Relaxed crystal structures

BaPTe3 (P21/c), relaxed in r2SCAN+rVV10:
{"group": "P2_1/c", "cell": {"a": 7.744, "b": 8.348, "c": 13.168, "beta": 124.66}, "sites": [["Ba", "4e", 0.2212, 0.0903, 0.2531], ["P", "4e", 0.1023, 0.6046, 0.0579], ["Te", "4e", 0.1449, 0.1992, 0.9597], ["Te", "4e", 0.2718, 0.7159, 0.9617], ["Te", "4e", 0.3493, -0.0023, 0.7667]]}

BaAsSe3 (P21/c), relaxed in r2SCAN+rVV10:
{"group": "P2_1/c", "cell": {"a": 7.187, "b": 8.159, "c": 12.392, "beta": 124.17}, "sites": [["Ba", "4e", 0.2067, 0.1025, 0.2495], ["As", "4e", 0.1259, 0.6139, 0.0671], ["Se", "4e", 0.1269, 0.1939, 0.9537], ["Se", "4e", 0.2937, 0.7083, 0.9651], ["Se", "4e", 0.3602, -0.0047, 0.7724]]}

BaSbS3 (P21/c), relaxed in r2SCAN+rVV10:
{"group": "P2_1/c", "cell": {"a": 15.02, "b": 6.152, "c": 6.016, "beta": 97.39}, "sites": [["Ba", "4e", 0.1449, 0.0052, 0.5444], ["Sb", "4e", 0.3811, 0.0376, 0.1657], ["S", "4e", 0.2234, -0.009, 0.0711], ["S", "4e", 0.3829, 0.0644, 0.5866], ["S", "4e", -0.0017, 0.1222, 0.1222]]}

BaSbS3 (P21/c), relaxed in r2SCAN+rVV10:
{"group": "P2_1/c", "cell": {"a": 4.308, "b": 10.694, "c": 12.486, "beta": 93.73}, "sites": [["Ba", "4e", 0.3201, 0.954, 0.3011], ["Sb", "4e", 0.8612, 0.1586, 0.0329], ["S", "4e", 0.7957, 0.9369, 0.1054], ["S", "4e", 0.2271, 0.2187, 0.1788], ["S", "4e", 0.8806, 0.4271, 0.9586]]}

SrSbS3 (Cc), relaxed in r2SCAN+rVV10:
{"group": "Cc", "cell": {"a": 11.242, "b": 14.714, "c": 6.814, "beta": 95.63}, "sites": [["Sr", "4a", 0.323, 0.1089, 0.75], ["Sr", "4a", 0.7067, 0.099, 0.8134], ["Sb", "4a", 0.0189, 0.0719, 0.2674], ["Sb", "4a", 0.528, 0.1892, 0.3367], ["S", "4a", 0.1612, 0.0195, -0.0021], ["S", "4a", 0.8792, 0.0275, 0.5651], ["S", "4a", 0.512, 0.0388, 0.465], ["S", "4a", 0.5183, 0.2096, 0.9959], ["S", "4a", 0.3739, 0.2606, 0.4861], ["S", "4a", 0.716, 0.2327, 0.4716]]}

BaAsS3 (C2/m), relaxed in r2SCAN+rVV10:
{"group": "C2/m", "cell": {"a": 8.288, "b": 6.853, "c": 11.282, "beta": 125.42}, "sites": [["Ba", "2b", 0, 0.5, 0], ["Ba", "2c", 0, 0, 0.5], ["As", "4i", 0.2593, 0, 0.2977], ["S", "4i", 0.1523, 0, 0.0548], ["S", "8j", 0.0887, 0.2526, 0.2897]]}

BaAsS3 (P21/c), relaxed in r2SCAN+rVV10:
{"group": "P2_1/c", "cell": {"a": 9.305, "b": 7.793, "c": 7.263, "beta": 104.27}, "sites": [["Ba", "2a", 0, 0, 0], ["Ba", "2b", 0.5, 0, 0], ["As", "4e", 0.1977, 0.0135, 0.4907], ["S", "4e", 0.1776, 0.6704, 0.2195], ["S", "4e", 0.2726, 0.2426, 0.6629], ["S", "4e", 0.4225, 0.5871, 0.9234]]}

BaAsSe3 (P21/c), relaxed in r2SCAN+rVV10:
{"group": "P2_1/c", "cell": {"a": 9.764, "b": 8.17, "c": 7.538, "beta": 106.93}, "sites": [["Ba", "2a", 0, 0, 0], ["Ba", "2b", 0.5, 0, 0], ["As", "4e", 0.1926, 0.0179, 0.4764], ["Se", "4e", 0.1671, 0.6635, 0.2149], ["Se", "4e", 0.2795, 0.2492, 0.659], ["Se", "4e", 0.4123, 0.5969, 0.9127]]}

BaSbS3 (P21/c), relaxed in r2SCAN+rVV10:
{"group": "P2_1/c", "cell": {"a": 9.43, "b": 7.852, "c": 7.495, "beta": 101.66}, "sites": [["Ba", "2a", 0, 0, 0], ["Ba", "2b", 0.5, 0, 0], ["Sb", "4e", 0.1902, 0.0134, 0.4901], ["S", "4e", 0.1818, 0.6828, 0.239], ["S", "4e", 0.2707, 0.2576, 0.673], ["S", "4e", 0.4293, 0.5888, 0.9245]]}

RaPTe3 (P21/c), relaxed in r2SCAN+rVV10:
{"group": "P2_1/c", "cell": {"a": 7.792, "b": 8.333, "c": 13.527, "beta": 124.35}, "sites": [["Ra", "4e", 0.2214, 0.0794, 0.2529], ["P", "4e", 0.094, 0.6075, 0.0561], ["Te", "4e", 0.1622, 0.2018, 0.9676], ["Te", "4e", 0.2723, 0.7192, 0.9687], ["Te", "4e", 0.3295, -0.0115, 0.761]]}
